Relaxed point defects in SiN2 (Pa-3)

Each is one defect in a periodic cell, named by the atoms that it adds and removes. Nearby atoms may have rearranged, and its site needn't be the most stable one. Unless it was free, the lattice is the bulk crystal's, which may come from another functional.

Ge in place of one Si atom (GeN72Si35, charge -2), loosely relaxed in r2SCAN:
108
Lattice="0 -4.4401 -8.8802 -8.8802 0 4.4401 -4.4401 8.8802 0" pbc="T T T"
N -2.648 -2.641 -7.074
N -4.011 -0.424 -7.074
N -4.046 3.918 -7.011
Si -2.205 -0.005 -6.656
Si -6.666 4.435 -6.651
Si -4.442 -2.219 -6.641
Si -6.66 -0.008 -6.64
Si -4.444 2.202 -6.639
N -4.849 -4.008 -6.223
N -6.241 -1.786 -6.214
N -1.785 -1.798 -6.229
N -4.86 0.422 -6.223
N -6.236 2.629 -6.212
N -4.887 4.824 -6.223
N -7.013 -4.043 -4.953
N -8.493 -1.783 -4.885
N -2.638 0.429 -4.868
N -8.446 2.644 -4.856
N -4.013 2.639 -4.854
N -7.086 4.867 -4.852
N -4.017 -1.794 -4.847
N -7.075 0.419 -4.845
Ge -8.853 -4.41 -4.41
Si -6.694 -2.263 -4.37
Si -2.215 -2.214 -4.435
Si -8.867 -0.003 -4.43
Si -4.439 -0.005 -4.419
Si -11.094 2.214 -4.448
Si -6.657 2.212 -4.419
Si -8.88 4.45 -4.424
Si -4.434 4.451 -4.444
N -10.664 3.992 -4.051
N -9.398 -2.57 -4.043
N -4.866 -2.638 -3.985
N -10.678 -0.416 -4.013
N -6.229 -0.438 -3.993
N -1.786 -0.421 -4.02
N -9.297 1.792 -4.01
N -4.861 1.798 -4.003
N -6.234 4.018 -4.003
N -4.853 6.243 -4.021
N -7.326 -2.886 -2.883
N -2.639 1.816 -2.657
N -8.43 -0.428 -2.64
N -3.986 -0.381 -2.635
N -11.517 1.789 -2.644
N -7.078 1.793 -2.629
N -8.458 4.028 -2.635
N -4.014 4.022 -2.647
N -7.087 6.249 -2.636
Si -8.817 -2.255 -2.263
Si -11.145 4.502 -2.255
Si -4.499 -2.166 -2.164
Si -6.605 -0.057 -2.167
Si -2.213 0.012 -2.223
Si -8.874 2.225 -2.216
Si -4.429 2.234 -2.22
Si -6.666 4.455 -2.215
Si -4.428 6.663 -2.23
N -9.289 0.423 -1.797
N -4.808 0.505 -1.791
N -10.671 2.654 -1.803
N -6.233 2.658 -1.789
N -1.8 2.667 -1.808
N -9.317 4.881 -1.792
N -4.864 4.869 -1.797
N -6.222 7.093 -1.793
N -6.011 -1.569 -1.572
N -8.441 -1.794 -0.443
N -2.65 0.429 -0.418
N -7.075 0.458 -0.388
N -8.453 2.66 -0.428
N -4.013 2.665 -0.416
N -11.522 4.888 -0.434
N -7.079 4.87 -0.419
N -2.641 4.872 -0.424
N -3.994 7.024 -0.445
N -8.381 7.085 -0.372
Si -11.048 6.712 -0.066
Si -8.865 -0.002 -0.011
Si -4.445 -0.004 -0.008
Si -11.095 2.234 -0.011
Si -6.657 2.23 0.009
Si -2.235 2.236 -0.004
Si -4.439 4.443 0.006
Si -8.884 4.458 -0.004
Si -6.652 6.664 0.017
N -9.302 1.809 0.417
N -4.86 1.813 0.436
N -10.675 4.03 0.416
N -6.233 4.017 0.432
N -4.859 6.22 0.424
N -6.229 -0.366 0.494
N -9.265 6.243 0.451
N -6.283 8.444 0.451
N -8.458 -0.419 1.78
N -7.087 1.815 1.805
N -8.454 4.022 1.796
N -11.51 6.24 1.775
N -7.075 6.22 1.817
N -8.445 8.461 1.812
Si -6.644 0.007 2.215
Si -8.884 2.232 2.212
Si -11.094 4.457 2.208
Si -8.872 6.661 2.226
N -9.323 0.451 2.581
N -9.3 4.871 2.65
N -10.664 7.078 2.636

Ge in place of one Si atom (GeN72Si35, charge -4), loosely relaxed in r2SCAN:
108
Lattice="0 -4.4401 -8.8802 -8.8802 0 4.4401 -4.4401 8.8802 0" pbc="T T T"
N -2.667 -2.636 -7.073
N -4.025 -0.413 -7.075
N -4.013 4.055 -7.135
Si -4.454 -2.216 -6.653
Si -6.668 4.435 -6.654
Si -6.663 -0.001 -6.648
Si -2.224 0.012 -6.644
Si -4.391 2.278 -6.602
N -4.873 4.881 -6.281
N -4.879 -4.025 -6.234
N -6.252 -1.801 -6.242
N -1.818 -1.783 -6.226
N -4.869 0.444 -6.223
N -6.224 2.641 -6.219
N -3.791 2.873 -5.094
N -7.029 -3.998 -4.918
N -4.023 -1.784 -4.859
N -7.106 0.393 -4.861
N -2.661 0.44 -4.858
N -8.436 2.633 -4.864
N -7.085 4.86 -4.863
N -8.487 -1.766 -4.848
Si -11.098 2.216 -4.457
Si -2.288 2.271 -4.482
Si -4.397 4.382 -4.496
Si -6.677 -2.231 -4.449
Si -2.218 -2.206 -4.437
Si -8.884 0.002 -4.436
Si -4.486 0.069 -4.386
Si -6.6 2.173 -4.392
Si -8.878 4.434 -4.445
N -4.861 6.207 -4.064
N -4.862 -2.646 -4.013
N -9.352 -2.531 -3.952
N -6.286 -0.498 -4.021
N -10.692 -0.411 -4.011
N -1.803 -0.413 -4.005
N -9.299 1.792 -4.022
N -10.67 4.019 -4.04
N -6.227 4.004 -4.021
N -5.105 1.571 -3.789
N -7.085 -2.65 -2.659
N -11.49 1.805 -2.673
N -2.705 1.85 -2.662
N -8.444 4.027 -2.651
N -4.039 4.013 -2.667
N -8.46 -0.409 -2.633
N -4.009 -0.433 -2.61
N -7.16 1.804 -2.592
N -7.074 6.246 -2.642
Si -4.501 2.185 -2.288
Si -4.393 6.706 -2.285
Si -8.891 -2.205 -2.229
Si -4.435 -2.211 -2.218
Si -6.648 0.013 -2.23
Si -2.196 0.066 -2.195
Si -8.884 2.216 -2.208
Si -11.116 4.439 -2.218
Si -6.65 4.446 -2.229
N -10.608 2.653 -1.854
N -6.23 -1.793 -1.811
N -9.31 0.426 -1.771
N -6.279 2.651 -1.769
N -1.883 2.733 -1.809
N -9.295 4.875 -1.802
N -4.874 4.876 -1.818
N -6.217 7.104 -1.799
N -4.865 0.38 -1.731
N -8.462 -1.834 -0.498
N -3.997 7.037 -0.466
N -7.058 0.423 -0.434
N -2.736 0.43 -0.368
N -8.469 2.65 -0.411
N -4.046 2.657 -0.429
N -11.47 4.937 -0.436
N -7.084 4.873 -0.421
N -2.656 4.877 -0.422
N -8.441 7.071 -0.423
Ge -0.045 0.043 -0.092
Si -4.447 -0.005 0.007
Si -6.678 2.218 0.012
Si -2.24 2.228 -0.017
Si -8.882 4.44 0.007
Si -4.447 4.449 -0.008
Si -11.099 6.675 0
Si -6.654 6.67 -0.002
Si -8.848 -0.036 0.074
N -6.172 -0.427 0.388
N -9.328 1.802 0.432
N -4.885 1.812 0.438
N -10.651 4.048 0.407
N -6.24 4.02 0.431
N -9.282 6.231 0.433
N -4.855 6.239 0.421
N -6.335 8.444 0.459
N -8.233 -0.654 1.582
N -7.112 1.789 1.794
N -8.456 4.006 1.803
N -11.471 6.168 1.789
N -7.072 6.231 1.805
N -8.463 8.449 1.812
Si -6.719 -0.048 2.166
Si -8.959 2.185 2.242
Si -11.118 4.442 2.203
Si -8.868 6.649 2.229
N -9.299 4.861 2.649
N -10.65 7.048 2.637
N -9.589 0.698 2.794

Ge in place of one Si atom (GeN72Si35, charge -3, atomic moments summing to 0.7 μB), loosely relaxed in r2SCAN:
108
Lattice="0 -4.4401 -8.8802 -8.8802 0 4.4401 -4.4401 8.8802 0" pbc="T T T"
N -2.664 -2.637 -7.075
N -4.024 -0.415 -7.077
N -4.008 4.031 -7.1
Si -4.454 -2.22 -6.657
Si -6.668 -0.003 -6.654
Si -6.674 4.438 -6.658
Si -2.22 0.008 -6.649
Si -4.414 2.255 -6.635
N -4.873 4.869 -6.265
N -4.882 -4.025 -6.236
N -6.25 -1.797 -6.24
N -1.816 -1.785 -6.225
N -4.869 0.44 -6.227
N -6.23 2.641 -6.225
N -3.865 2.797 -5.021
N -7.032 -3.998 -4.91
N -4.02 -1.785 -4.862
N -7.099 0.41 -4.861
N -2.656 0.438 -4.859
N -8.444 2.639 -4.863
N -7.089 4.863 -4.864
N -8.477 -1.764 -4.84
Si -11.102 2.216 -4.456
Si -2.253 2.25 -4.459
Si -4.42 4.414 -4.476
Si -6.671 -2.225 -4.449
Si -2.217 -2.205 -4.437
Si -8.886 0.004 -4.435
Si -4.464 0.038 -4.407
Si -6.632 2.195 -4.415
Si -8.882 4.439 -4.447
N -4.864 6.211 -4.058
N -4.863 -2.641 -4.013
N -6.265 -0.463 -4.015
N -10.69 -0.411 -4.009
N -1.801 -0.413 -4.005
N -9.302 1.795 -4.016
N -10.671 4.019 -4.036
N -6.233 4.008 -4.021
N -9.341 -2.535 -3.945
N -5.029 1.648 -3.864
N -7.083 -2.648 -2.66
N -11.504 1.803 -2.663
N -2.697 1.85 -2.657
N -8.448 4.023 -2.651
N -4.04 4.018 -2.665
N -8.457 -0.407 -2.633
N -4.009 -0.423 -2.626
N -7.128 1.8 -2.614
N -7.077 6.247 -2.645
Si -4.478 2.209 -2.256
Si -4.394 6.712 -2.28
Si -8.891 -2.208 -2.224
Si -4.434 -2.209 -2.22
Si -6.661 0.001 -2.217
Si -2.189 0.062 -2.191
Si -8.883 2.216 -2.209
Si -11.105 4.447 -2.229
Si -6.653 4.45 -2.226
N -6.232 -1.796 -1.809
N -9.306 0.429 -1.772
N -4.87 0.405 -1.766
N -10.638 2.654 -1.831
N -6.265 2.652 -1.78
N -1.877 2.733 -1.806
N -9.298 4.872 -1.802
N -4.875 4.88 -1.816
N -6.221 7.103 -1.799
N -8.462 -1.838 -0.497
N -3.999 7.037 -0.461
N -7.058 0.423 -0.437
N -2.736 0.429 -0.371
N -8.466 2.647 -0.417
N -4.041 2.658 -0.426
N -11.492 4.903 -0.44
N -7.088 4.871 -0.424
N -2.656 4.877 -0.419
N -8.448 7.073 -0.429
Ge -0.043 0.04 -0.089
Si -4.45 -0.001 0.002
Si -6.676 2.217 0.011
Si -2.231 2.227 -0.015
Si -8.883 4.439 0.007
Si -4.448 4.449 -0.009
Si -11.106 6.671 0.003
Si -6.661 6.669 -0.007
Si -8.844 -0.04 0.077
N -6.171 -0.426 0.381
N -9.318 1.797 0.432
N -4.885 1.812 0.434
N -10.66 4.033 0.408
N -6.241 4.019 0.427
N -9.292 6.23 0.425
N -4.86 6.238 0.419
N -6.334 8.442 0.459
N -8.231 -0.653 1.582
N -7.11 1.791 1.796
N -8.458 4.004 1.804
N -11.473 6.165 1.789
N -7.078 6.23 1.801
N -8.466 8.45 1.81
Si -6.719 -0.048 2.167
Si -8.95 2.183 2.248
Si -11.114 4.443 2.21
Si -8.875 6.651 2.223
N -9.299 4.863 2.649
N -10.652 7.046 2.637
N -9.585 0.698 2.798

Ge in place of one Si atom (GeN72Si35, charge -1, atomic moments summing to 0.7 μB), loosely relaxed in r2SCAN:
108
Lattice="0 -4.4401 -8.8802 -8.8802 0 4.4401 -4.4401 8.8802 0" pbc="T T T"
N -2.646 -2.643 -7.077
N -4.011 -0.422 -7.076
N -4.023 3.956 -7.02
Si -2.209 -0.001 -6.656
Si -4.44 -2.216 -6.646
Si -6.658 -0.003 -6.647
Si -4.438 2.212 -6.643
Si -6.665 4.438 -6.649
N -4.853 -4.008 -6.225
N -6.239 -1.787 -6.222
N -1.789 -1.797 -6.23
N -4.86 0.426 -6.226
N -6.234 2.636 -6.22
N -4.876 4.843 -6.224
N -7.02 -4.022 -4.92
N -8.475 -1.784 -4.875
N -4.014 -1.792 -4.853
N -7.077 0.426 -4.852
N -2.641 0.429 -4.867
N -8.447 2.646 -4.859
N -4.013 2.642 -4.854
N -7.083 4.868 -4.855
Ge -8.872 -4.432 -4.434
Si -6.673 -2.24 -4.402
Si -2.215 -2.215 -4.435
Si -8.87 0.001 -4.432
Si -4.438 -0.001 -4.427
Si -11.092 2.214 -4.444
Si -6.655 2.218 -4.425
Si -8.876 4.447 -4.427
Si -4.435 4.448 -4.438
N -9.362 -2.579 -4.022
N -4.862 -2.636 -3.994
N -10.675 -0.418 -4.012
N -6.231 -0.431 -4
N -1.79 -0.422 -4.019
N -9.297 1.796 -4.011
N -4.861 1.797 -4.003
N -10.664 4.003 -4.035
N -6.232 4.018 -4.005
N -4.855 6.242 -4.015
N -7.24 -2.801 -2.799
N -8.436 -0.423 -2.638
N -3.996 -0.398 -2.636
N -11.519 1.793 -2.644
N -7.078 1.797 -2.633
N -2.641 1.809 -2.649
N -8.455 4.025 -2.637
N -4.013 4.019 -2.644
N -7.082 6.247 -2.636
Si -8.846 -2.234 -2.24
Si -4.467 -2.189 -2.188
Si -6.628 -0.025 -2.189
Si -2.217 0.009 -2.227
Si -8.875 2.226 -2.216
Si -4.433 2.228 -2.217
Si -6.662 4.45 -2.215
Si -11.121 4.473 -2.234
Si -4.43 6.658 -2.226
N -9.293 0.426 -1.794
N -4.831 0.47 -1.787
N -10.671 2.651 -1.799
N -6.231 2.655 -1.789
N -1.797 2.659 -1.801
N -9.311 4.877 -1.792
N -4.864 4.866 -1.796
N -6.224 7.094 -1.79
N -6.081 -1.639 -1.641
N -8.445 -1.795 -0.435
N -7.076 0.448 -0.401
N -2.649 0.43 -0.419
N -8.453 2.656 -0.427
N -4.011 2.66 -0.419
N -11.519 4.882 -0.427
N -7.081 4.871 -0.42
N -2.64 4.869 -0.422
N -3.995 7.023 -0.443
N -8.415 7.09 -0.393
Si -8.87 0.001 -0.006
Si -4.435 0.009 0.006
Si -11.096 2.229 -0.005
Si -6.657 2.23 0.007
Si -2.226 2.234 0.001
Si -4.439 4.442 0.006
Si -8.881 4.452 -0.001
Si -11.07 6.69 -0.03
Si -6.661 6.662 0.012
N -9.302 1.806 0.42
N -4.859 1.81 0.434
N -10.672 4.025 0.423
N -6.234 4.018 0.431
N -9.282 6.242 0.442
N -4.861 6.223 0.427
N -6.226 -0.388 0.465
N -6.288 8.441 0.45
N -8.454 -0.419 1.783
N -7.085 1.808 1.801
N -8.453 4.021 1.797
N -11.512 6.241 1.785
N -7.078 6.226 1.811
N -8.448 8.461 1.81
Si -6.645 0.008 2.217
Si -8.881 2.231 2.213
Si -11.096 4.452 2.216
Si -8.875 6.663 2.224
N -9.322 0.449 2.581
N -9.3 4.87 2.649
N -10.667 7.085 2.643

Ge in place of one Si atom (GeN160Si79), relaxed in r2SCAN:
240
Lattice="4.4401 8.8802 8.8802 8.8802 -4.4401 8.8802 4.4401 8.8802 -8.8802" pbc="T T T"
N 4.885 8.435 -7.02
N 4.864 7.081 -4.858
N 6.238 9.307 -4.86
Si 6.66 6.659 -4.438
Si 6.661 11.1 -4.439
N 4.015 6.232 -4.008
N 8.455 6.235 -4.015
N 7.087 8.455 -4.011
N 7.085 12.895 -4.015
N 4.866 4.015 -2.644
N 6.235 6.235 -2.644
N 4.865 8.455 -2.643
N 9.305 8.456 -2.644
N 6.235 10.675 -2.645
Si 2.221 4.441 -2.22
Si 6.66 4.44 -2.22
Si 4.44 6.659 -2.218
Si 8.879 6.661 -2.22
Si 6.66 8.881 -2.219
Si 8.88 11.1 -2.221
Si 6.66 13.32 -2.22
N 2.646 2.65 -1.797
N 4.016 4.865 -1.793
N 8.451 4.866 -1.797
N 7.085 7.086 -1.793
N 8.454 9.306 -1.794
N 7.084 11.526 -1.794
N 8.452 13.74 -1.798
N 4.869 2.647 -0.425
N 6.234 4.866 -0.425
N 10.663 4.865 -0.423
N 4.865 7.086 -0.425
N 9.303 7.087 -0.424
N 6.234 9.306 -0.425
N 10.673 9.312 -0.425
N 9.304 11.525 -0.425
Ge 0 0 0
Si 2.23 2.226 -0.001
Si 6.66 2.22 0
Si 4.442 4.441 0
Si 8.873 4.442 -0.001
Si 6.66 6.661 0.001
Si 11.093 6.671 0.003
Si 4.44 8.88 0
Si 8.879 8.883 0.001
Si 6.659 11.1 0
Si 8.878 13.314 0.001
N 4.021 1.797 0.427
N 2.647 4.018 0.425
N 7.084 4.016 0.425
N 11.461 3.995 0.446
N 4.016 6.235 0.426
N 8.453 6.237 0.426
N 12.875 6.3 0.445
N 7.085 8.456 0.426
N 11.521 8.462 0.425
N 8.454 10.675 0.426
N 7.083 12.891 0.426
N 8.456 15.103 0.425
N 1.793 1.793 1.793
N 6.235 1.795 1.796
N 4.866 4.015 1.795
N 9.298 4.016 1.799
N 6.235 6.235 1.795
N 10.674 6.235 1.799
N 4.866 8.455 1.793
N 9.305 8.455 1.795
N 6.235 10.675 1.794
N 10.675 10.675 1.796
N 9.306 12.892 1.796
N 10.679 15.113 1.795
Si 2.226 -0.001 2.23
Si 4.441 2.22 2.22
Si 8.878 2.22 2.221
Si 2.22 4.441 2.221
Si 6.659 4.44 2.221
Si 11.089 4.437 2.228
Si 4.44 6.66 2.219
Si 8.878 6.661 2.222
Si 13.32 6.67 2.227
Si 6.66 8.881 2.219
Si 11.1 8.882 2.221
Si 8.88 11.1 2.221
Si 6.659 13.319 2.221
Si 11.101 13.318 2.22
Si 8.883 15.533 2.231
N 4.018 0.425 2.646
N 2.644 2.644 2.645
N 7.084 2.645 2.646
N 11.525 2.642 2.647
N 4.014 4.865 2.645
N 8.449 4.866 2.648
N 7.085 7.086 2.646
N 8.455 9.306 2.646
N 12.896 9.309 2.647
N 7.085 11.526 2.645
N 11.526 11.526 2.646
N 8.455 13.742 2.647
N 11.53 15.964 2.646
N 12.895 4.864 2.657
N 11.524 7.086 2.651
N 6.235 0.426 4.015
N 10.675 0.425 4.015
N 4.865 2.645 4.014
N 9.305 2.645 4.015
N 6.233 4.864 4.015
N 10.674 4.865 4.018
N 4.866 7.083 4.011
N 9.305 7.085 4.015
N 13.745 7.087 4.018
N 6.237 9.306 4.012
N 10.676 9.306 4.015
N 9.306 11.526 4.015
N 13.745 11.526 4.015
N 10.675 13.745 4.015
Si 4.441 0 4.442
Si 8.88 0.001 4.438
Si 6.66 2.22 4.44
Si 11.1 2.219 4.442
Si 4.439 4.438 4.439
Si 8.878 4.44 4.442
Si 13.319 4.442 4.448
Si 6.66 6.659 4.439
Si 11.1 6.661 4.442
Si 4.441 8.879 4.433
Si 8.882 8.88 4.439
Si 13.321 8.882 4.442
Si 6.66 11.102 4.438
Si 11.101 11.101 4.44
Si 8.88 13.319 4.442
Si 13.319 13.32 4.439
N 7.085 -0.425 4.865
N 4.015 1.794 4.865
N 8.455 1.795 4.865
N 7.084 4.014 4.865
N 11.524 4.014 4.868
N 4.015 6.234 4.862
N 8.455 6.235 4.865
N 12.895 6.237 4.87
N 7.087 8.455 4.863
N 11.527 8.456 4.865
N 8.455 10.675 4.865
N 12.896 10.676 4.866
N 7.085 12.895 4.865
N 11.526 12.895 4.865
N 6.23 -2.643 6.235
N 9.305 -0.422 6.234
N 6.235 1.795 6.234
N 10.675 1.795 6.236
N 4.865 4.011 6.233
N 9.305 4.014 6.235
N 6.236 6.234 6.23
N 10.676 6.234 6.235
N 4.865 8.457 6.223
N 9.312 8.455 6.232
N 13.746 8.455 6.236
N 6.235 10.678 6.233
N 10.676 10.675 6.234
N 15.116 10.676 6.236
N 13.743 12.896 6.234
Si 8.877 -2.213 6.649
Si 6.659 0.002 6.66
Si 8.88 2.22 6.66
Si 6.66 4.438 6.66
Si 11.1 4.439 6.661
Si 4.44 6.65 6.654
Si 8.882 6.66 6.659
Si 13.32 6.661 6.661
Si 6.671 8.883 6.653
Si 11.102 8.88 6.659
Si 8.883 11.1 6.66
Si 13.319 11.1 6.661
Si 15.534 13.321 6.65
N 7.082 -1.793 7.085
N 8.454 0.428 7.084
N 7.085 2.645 7.085
N 11.525 2.645 7.087
N 8.455 4.865 7.085
N 12.895 4.865 7.087
N 7.087 7.085 7.082
N 11.526 7.085 7.086
N 8.462 9.304 7.081
N 12.895 9.305 7.085
N 11.526 11.526 7.085
N 15.967 11.528 7.087
N 4.885 7.02 8.436
N 6.3 9.325 8.434
N 9.304 -1.783 8.455
N 10.677 0.429 8.454
N 9.306 2.645 8.455
N 6.239 4.858 8.455
N 10.675 4.864 8.455
N 9.308 7.083 8.454
N 13.745 7.085 8.455
N 10.676 9.304 8.455
N 15.114 9.302 8.455
N 13.74 11.523 8.453
Si 8.882 0.007 8.879
Si 6.66 2.22 8.88
Si 11.101 2.22 8.881
Si 8.881 4.438 8.88
Si 6.667 6.649 8.877
Si 11.101 6.659 8.88
Si 8.887 8.878 8.882
Si 13.319 8.88 8.88
Si 15.53 11.094 8.881
N 8.456 1.795 9.305
N 7.088 4.009 9.305
N 11.526 4.015 9.305
N 8.458 6.233 9.305
N 12.895 6.235 9.305
N 7.097 8.455 9.304
N 11.526 8.454 9.306
N 12.891 10.674 9.305
N 9.308 -0.42 10.678
N 10.676 1.795 10.675
N 9.306 4.014 10.675
N 10.675 6.234 10.674
N 9.309 8.454 10.677
N 13.745 8.455 10.674
N 15.114 10.67 10.677
Si 8.881 2.221 11.101
Si 11.1 4.439 11.099
Si 8.882 6.659 11.101
Si 13.32 6.661 11.099
Si 11.1 8.88 11.101
N 11.526 2.645 11.525
N 8.455 4.865 11.525
N 12.896 4.865 11.523
N 11.525 7.085 11.524
N 12.894 9.305 11.525
N 10.675 0.426 12.896
N 10.674 4.865 12.891
N 9.305 7.085 12.895
N 13.745 7.088 12.889
Si 11.1 2.221 13.319
Si 11.1 6.661 13.318
N 11.523 4.013 13.74
N 12.896 6.239 13.738
N 12.876 4.886 15.901
